Relaxed structures from a DFT study of an ordered monolayer of the phosphonic acid C11H25O3P (R-PO(OH)2 → RPO3H* + H*, R = undecyl, H* on a surface anion) on bare monoclinic ZrO2(-111)

They can include metastable forms, forms that only their symmetry keeps from distorting, and reference structures, such as a clean host or a free molecule. Many lattices were held, and may come from another functional. Learned potentials proposed many of the starting structures, and made any amorphous part.

A slab (22 C, 50 H, 30 O, 2 P and 12 Zr atoms), relaxed in rev-vdW-DF2 with the first 12 atoms held:
116
Lattice="6.3199 3.705 0 -5.6504 3.705 0 0 0 48" pbc="T T F"
O -3.968 3.232 1
O 5.032 4.147 1.446
O -1.214 4.237 1.537
Zr -2.443 2.347 1.899
O 2.582 4.364 1.926
O 1.8 2.027 2.142
Zr 3.832 2.599 2.155
Zr 0.589 0.353 2.428
Zr 0.657 3.833 2.431
O 0.226 5.848 2.948
O -0.562 2.257 3.149
O -3.377 3.098 3.498
O 3.752 2.947 4.138
O 1.04 3.886 4.526
O 0.26 0.319 4.749
Zr -0.109 5.772 5.068
Zr -0.263 2.295 5.327
O -1.385 4.158 5.306
O -2.223 1.716 5.537
Zr -3.364 3.531 5.516
Zr 2.795 3.88 5.784
O 1.836 1.859 6.141
O 1.646 5.686 6.288
O 4.535 2.983 6.619
O -0.272 2.628 7.412
O -2.996 3.46 7.745
O 2.542 3.886 7.942
Zr 1.508 1.673 8.238
O -5.441 3.815 8.433
Zr 4.549 3.276 8.617
O 0.049 5.141 8.559
Zr 1.98 5.758 8.72
Zr -1.232 3.618 8.964
O -2.328 5.489 9.197
O -2.21 1.559 9.555
O 0.495 2.525 9.834
O -3.643 3.669 10.37
H -2.171 1.466 10.529
H 0.931 2.952 10.596
O 1.471 5.058 10.824
O -0.517 6.692 10.961
O -0.927 4.182 11.063
H 3.252 2.097 11.376
P 0.063 5.3 11.422
H -0.267 0.228 11.725
P -3.729 4.144 11.809
O 2.535 1.891 12.031
O 0.457 0.678 12.325
H -1.893 2.844 12.445
H 2.887 5.671 12.531
C -2.921 2.897 12.84
C 0.132 5.287 13.232
H 0.229 3.12 13.375
H 1.792 3.906 13.375
H -0.918 5.389 13.566
H 0.667 6.178 13.593
C 0.765 4.002 13.768
H -1.133 1.692 14.45
C -2.872 2.973 14.369
H 3.658 4.531 14.477
H -2.342 3.885 14.7
H -3.89 3.032 14.796
C -2.149 1.718 14.886
C 0.805 3.938 15.294
H 1.02 1.79 15.362
H 2.547 2.666 15.356
H -0.224 3.964 15.701
H 1.311 4.837 15.696
C 1.525 2.681 15.782
H -0.285 0.323 16.372
C -2.049 1.576 16.404
H 4.518 3.129 16.356
H -1.538 2.457 16.834
C 5.018 4.006 16.811
H 3.257 5.272 16.85
C 1.607 2.556 17.301
H -3.766 4.117 17.31
H -2.262 5.037 17.333
H 0.584 2.542 17.727
H 2.093 3.457 17.723
C -3.287 5.012 17.752
H -0.229 5.358 18.246
C 5.128 3.8 18.322
H 1.269 6.289 18.28
C 0.25 6.241 18.711
H -0.706 0.977 18.78
H 4.113 3.758 18.762
H -2.914 2.707 19.241
H -1.417 3.638 19.27
C -3.208 4.848 19.269
H 1.417 1.107 19.688
H 2.915 2.04 19.714
C -2.44 3.598 19.695
H 0.652 3.882 20.155
H 2.148 4.817 20.187
C 0.351 6.027 20.223
C 1.128 4.769 20.616
H -0.667 5.976 20.654
H 0.827 6.911 20.689
H 4.259 4.967 21.136
H -0.562 2.188 21.153
C -2.347 3.402 21.209
C -1.574 2.141 21.599
H -3.366 3.358 21.638
H -1.868 4.287 21.669
H 1.499 2.396 22.124
H 3.019 3.317 22.135
C 1.224 4.564 22.13
C 1.987 3.299 22.526
H 0.205 4.53 22.555
H 1.707 5.448 22.585
C -1.461 1.929 23.107
H -0.9 1.01 23.346
H -2.456 1.842 23.573
H -0.942 2.772 23.591
H 2.048 3.187 23.62

A slab (22 C, 50 H, 30 O, 2 P and 12 Zr atoms), relaxed in rev-vdW-DF2 with the first 12 atoms held:
116
Lattice="6.3199 3.705 0 -5.6504 3.705 0 0 0 48" pbc="T T F"
O -3.968 3.232 1
O 5.032 4.147 1.446
O -1.214 4.237 1.537
Zr -2.443 2.347 1.899
O 2.582 4.364 1.926
O 1.8 2.027 2.142
Zr 3.832 2.599 2.155
Zr 0.589 0.353 2.428
Zr 0.657 3.833 2.431
O 0.226 5.848 2.948
O -0.562 2.257 3.149
O -3.377 3.098 3.498
O 3.764 2.968 4.14
O 1.05 3.904 4.525
O 0.253 0.317 4.754
Zr -0.105 5.774 5.065
O -1.404 4.167 5.229
Zr -0.269 2.314 5.323
Zr -3.365 3.557 5.518
O -2.218 1.723 5.601
Zr 2.811 3.86 5.786
O 1.806 1.875 6.114
O 1.644 5.683 6.312
O 4.543 2.925 6.649
O -0.236 2.798 7.378
O -3.02 3.561 7.716
O 2.51 3.815 7.934
Zr 1.467 1.779 8.237
O 0.23 0.175 8.52
Zr 2.023 5.775 8.57
Zr 4.543 3.234 8.678
O 0.09 5.192 8.81
Zr -1.238 3.657 8.998
O -2.139 1.636 9.213
O -2.386 5.422 9.248
O 0.486 2.7 9.896
H -2.081 1.463 10.186
H 0.659 2.155 10.71
O 2.176 6.026 10.684
O 4.656 3.471 10.869
O -1.995 3.572 11.15
P -3.465 3.334 11.647
O 1.334 0.905 11.759
H -1 4.584 12.03
P 4.671 3.055 12.33
O -0.454 5.278 12.532
H 0.151 0.591 12.585
H 2.522 4.016 12.57
H 2.499 2.279 12.691
C 3.041 3.171 13.048
O 5.634 3.976 13.149
H -2.593 1.86 13.313
C -3.367 2.638 13.317
H 1.974 5.87 13.504
H -3.579 4.603 14.18
C -3.044 3.672 14.403
H -1.964 3.904 14.358
C 3.006 3.263 14.577
H 0.962 2.53 14.657
H 1.1 4.278 14.721
H 3.58 4.138 14.925
H 3.513 2.386 15.018
C 1.568 3.348 15.093
H 0.842 6.249 15.629
H 0.326 0.586 15.753
C -3.42 3.265 15.835
H -3.031 2.256 16.072
C -4.92 3.342 16.153
H -2.893 3.952 16.521
C 1.472 3.294 16.615
H -0.572 2.601 16.662
H -0.402 4.356 16.739
H 1.916 2.346 16.98
C 0.034 3.409 17.114
H 2.087 4.102 17.056
H 4.911 4.385 17.612
H -0.954 6.339 17.552
C 1.119 6.979 17.657
C 5.294 3.434 18.031
H 1.499 6.022 18.066
H -4.615 4.065 18.165
C -0.099 3.359 18.636
H -2.158 2.698 18.67
H -1.961 4.45 18.72
H 0.322 2.406 19.011
C -1.543 3.503 19.115
H 0.521 4.158 19.084
H 2.992 2.768 19.481
C 5.058 3.414 19.543
H 3.197 4.519 19.521
C 3.591 3.575 19.945
H -0.663 0.512 20.015
H -0.201 6.171 19.961
H -3.771 2.822 20.617
C -1.711 3.483 20.634
H -3.577 4.575 20.645
H -1.302 2.537 21.04
C -3.169 3.635 21.067
H -1.105 4.291 21.086
H 1.31 2.903 21.383
H 1.497 4.653 21.408
C 3.364 3.568 21.458
C 1.893 3.719 21.849
H 3.762 2.627 21.885
H 3.955 4.38 21.923
H 0.39 1.024 22.6
C -3.371 3.635 22.582
H 0.871 6.668 22.58
H -2.962 2.698 23.003
C -4.838 3.786 22.986
H -2.773 4.451 23.028
C 1.653 3.723 23.358
H 0.582 3.826 23.596
H 2.009 2.788 23.82
H 2.185 4.556 23.844
H -4.963 3.788 24.08

A slab (11 C, 25 H, 27 O, 1 P and 12 Zr atoms), relaxed in rev-vdW-DF2 with the first 12 atoms held:
76
Lattice="6.3199 3.705 0 -5.6504 3.705 0 0 0 48" pbc="T T F"
O -3.968 3.232 1
O 5.032 4.147 1.446
O -1.214 4.237 1.537
Zr -2.443 2.347 1.899
O 2.582 4.364 1.926
O 1.8 2.027 2.142
Zr 3.832 2.599 2.155
Zr 0.589 0.353 2.428
Zr 0.657 3.833 2.431
O 0.226 5.848 2.948
O -0.562 2.257 3.149
O -3.377 3.098 3.498
O 3.754 2.944 4.139
O 1.041 3.892 4.527
O 0.258 0.314 4.752
Zr -0.11 5.779 5.078
Zr -0.263 2.301 5.33
O -1.388 4.163 5.294
O -2.224 1.722 5.539
Zr -3.356 3.539 5.51
Zr 2.818 3.861 5.776
O 1.825 1.86 6.119
O 1.657 5.677 6.294
O 4.546 2.999 6.63
O -0.282 2.646 7.416
O -3.016 3.492 7.748
O 2.516 3.81 7.943
Zr 1.491 1.693 8.222
O 0.207 0.133 8.519
O -0.007 5.159 8.478
Zr 1.951 5.748 8.567
Zr 4.492 3.256 8.695
Zr -1.193 3.637 9.015
O -2.403 5.397 9.283
O -2.317 1.689 9.547
O 0.49 2.524 9.859
H 4.027 5.171 10.504
H 0.777 2.88 10.718
O 1.531 5.57 10.659
O 5.005 3.179 10.788
O -0.692 4.34 11.096
P 0.109 5.642 11.325
H 3.168 2.006 12.676
C 0.352 5.857 13.102
H 0.475 6.94 13.273
H 1.312 5.376 13.359
H 0.636 1.824 13.552
C 3.471 2.142 13.73
H -0.821 4.182 13.769
H 3.474 3.233 13.922
C -0.779 5.269 13.953
H -3.18 4.069 14.429
H -1.759 1.501 14.548
C 1.033 1.965 14.578
C 2.468 1.448 14.653
H 1.02 3.055 14.764
H -0.509 5.398 15.017
H 0.2 0.168 15.442
C 0.13 1.263 15.593
C -1.34 1.679 15.561
H -1.423 2.766 15.737
H 2.206 4.818 15.683
H -2.829 5.244 15.701
H 4.24 3.547 16.432
H 0.529 1.447 16.609
C 4.156 4.636 16.61
C 2.679 5.022 16.664
H 2.585 6.113 16.827
H -0.075 4.318 16.885
H 2.051 3.188 17.617
H 4.609 4.813 17.605
C 1.92 4.276 17.764
C 0.43 4.611 17.819
H 0.27 5.693 17.958
H -0.074 4.088 18.647
H 2.388 4.508 18.738

A slab (11 C, 25 H, 27 O, 1 P and 12 Zr atoms), relaxed in rev-vdW-DF2 with the first 12 atoms held:
76
Lattice="6.3199 3.705 0 -5.6504 3.705 0 0 0 48" pbc="T T F"
O -3.968 3.232 1
O 5.032 4.147 1.446
O -1.214 4.237 1.537
Zr -2.443 2.347 1.899
O 2.582 4.364 1.926
O 1.8 2.027 2.142
Zr 3.832 2.599 2.155
Zr 0.589 0.353 2.428
Zr 0.657 3.833 2.431
O 0.226 5.848 2.948
O -0.562 2.257 3.149
O -3.377 3.098 3.498
O 3.754 2.945 4.138
O 1.041 3.891 4.527
O 0.259 0.316 4.75
Zr -0.112 5.779 5.077
Zr -0.264 2.303 5.33
O -1.389 4.165 5.292
O -2.224 1.723 5.539
Zr -3.357 3.541 5.511
Zr 2.817 3.862 5.775
O 1.824 1.861 6.12
O 1.656 5.679 6.293
O 4.546 3 6.628
O -0.282 2.649 7.415
O -3.016 3.495 7.747
O 2.516 3.811 7.939
Zr 1.489 1.696 8.221
O 0.206 0.134 8.518
O -0.009 5.16 8.474
Zr 1.952 5.748 8.562
Zr 4.492 3.258 8.692
Zr -1.194 3.642 9.016
O -2.405 5.4 9.282
O -2.316 1.688 9.538
O 0.486 2.528 9.857
H 4.039 5.161 10.492
O 1.53 5.566 10.648
H 0.768 2.879 10.719
O 5.005 3.183 10.79
O -0.692 4.345 11.104
P 0.113 5.647 11.323
H 3.213 5.614 12.653
C 0.345 5.891 13.091
H 0.548 6.966 13.231
H 1.442 4.02 13.362
H -0.646 5.689 13.534
H -0.653 1.743 13.612
C 2.84 5.656 13.692
C 1.435 5.048 13.77
H -3.535 3.026 13.953
H 3.862 3.881 14.388
C -1.087 1.834 14.628
C 3.818 4.958 14.636
H 1.701 1.616 14.665
H -1.134 2.921 14.835
H 1.166 4.942 14.836
H 6.17 3.772 15.461
C -0.173 1.157 15.653
C 1.257 1.696 15.678
H 3.417 5.01 15.669
H -1.608 5.195 15.758
H 1.238 2.777 15.915
H -3.455 3.602 16.435
H -0.619 1.268 16.661
C -3.497 4.68 16.686
C -2.076 5.241 16.761
H 0.739 5.118 16.939
H 3.53 2.611 17.025
H -1.103 3.446 17.471
H 1.688 1.033 17.689
C -1.188 4.507 17.769
C 0.206 5.119 17.905
H 0.149 6.167 18.244
H 0.825 4.564 18.627
H -1.688 4.508 18.755

A slab (11 C, 25 H, 27 O, 1 P and 12 Zr atoms), relaxed in rev-vdW-DF2 with the first 12 atoms held:
76
Lattice="6.3199 3.705 0 -5.6504 3.705 0 0 0 48" pbc="T T F"
O -3.968 3.232 1
O 5.032 4.147 1.446
O -1.214 4.237 1.537
Zr -2.443 2.347 1.899
O 2.582 4.364 1.926
O 1.8 2.027 2.142
Zr 3.832 2.599 2.155
Zr 0.589 0.353 2.428
Zr 0.657 3.833 2.431
O 0.226 5.848 2.948
O -0.562 2.257 3.149
O -3.377 3.098 3.498
O 3.758 2.936 4.152
O 1.044 3.916 4.53
O 0.24 0.286 4.754
Zr -0.121 5.772 5.083
Zr -0.276 2.296 5.3
O -1.4 4.158 5.266
O -2.24 1.716 5.544
Zr -3.36 3.551 5.51
Zr 2.826 3.822 5.815
O 1.78 1.863 6.053
O 1.658 5.662 6.348
O 4.548 2.95 6.684
O -0.257 2.658 7.372
O -3.083 3.74 7.72
O 2.398 3.617 7.953
Zr 1.405 1.753 8.214
Zr 1.957 5.708 8.487
O -2.26 1.601 8.641
O -0.058 5.123 8.745
Zr 4.52 3.295 8.774
O -5.443 3.825 8.751
Zr -1.314 3.444 9.019
O -2.477 5.342 9.629
O 0.512 2.692 9.942
H 1.009 3.449 10.338
H 3.024 1.783 10.585
O 2.08 5.151 10.561
O -2.148 2.85 10.91
O 4.276 3.907 10.874
P 3.49 5.192 11.252
H 1.871 2.683 12.489
C 3.255 5.218 13.041
H 2.333 5.795 13.222
H -2.227 2.117 13.431
H 0.634 0.433 13.478
C 1.974 2.999 13.546
H 4.115 3.285 13.453
C 3.222 3.862 13.747
H 1.065 3.59 13.774
H -2.73 4.865 14.177
C 0.8 0.877 14.48
C 2.039 1.771 14.458
H 0.3 5.752 14.557
H -0.098 1.49 14.692
H 3.323 4.054 14.832
H -3.778 2.931 15.377
H 2.238 2.119 15.491
C -4.725 3.479 15.538
H -0.719 3.68 15.592
C 0.435 6.192 15.565
H 5.146 3.026 15.785
H 1.546 4.513 16.365
H -4.627 3.949 16.536
H -1.703 1.528 16.577
C -0.563 4.089 16.611
C 0.613 5.067 16.585
H -1.492 4.638 16.859
H 0.556 2.397 17.35
C -1.553 1.952 17.584
C -0.38 2.933 17.593
H 0.75 5.503 17.593
H -2.492 2.452 17.872
H -1.391 1.112 18.279
H -0.241 3.339 18.612
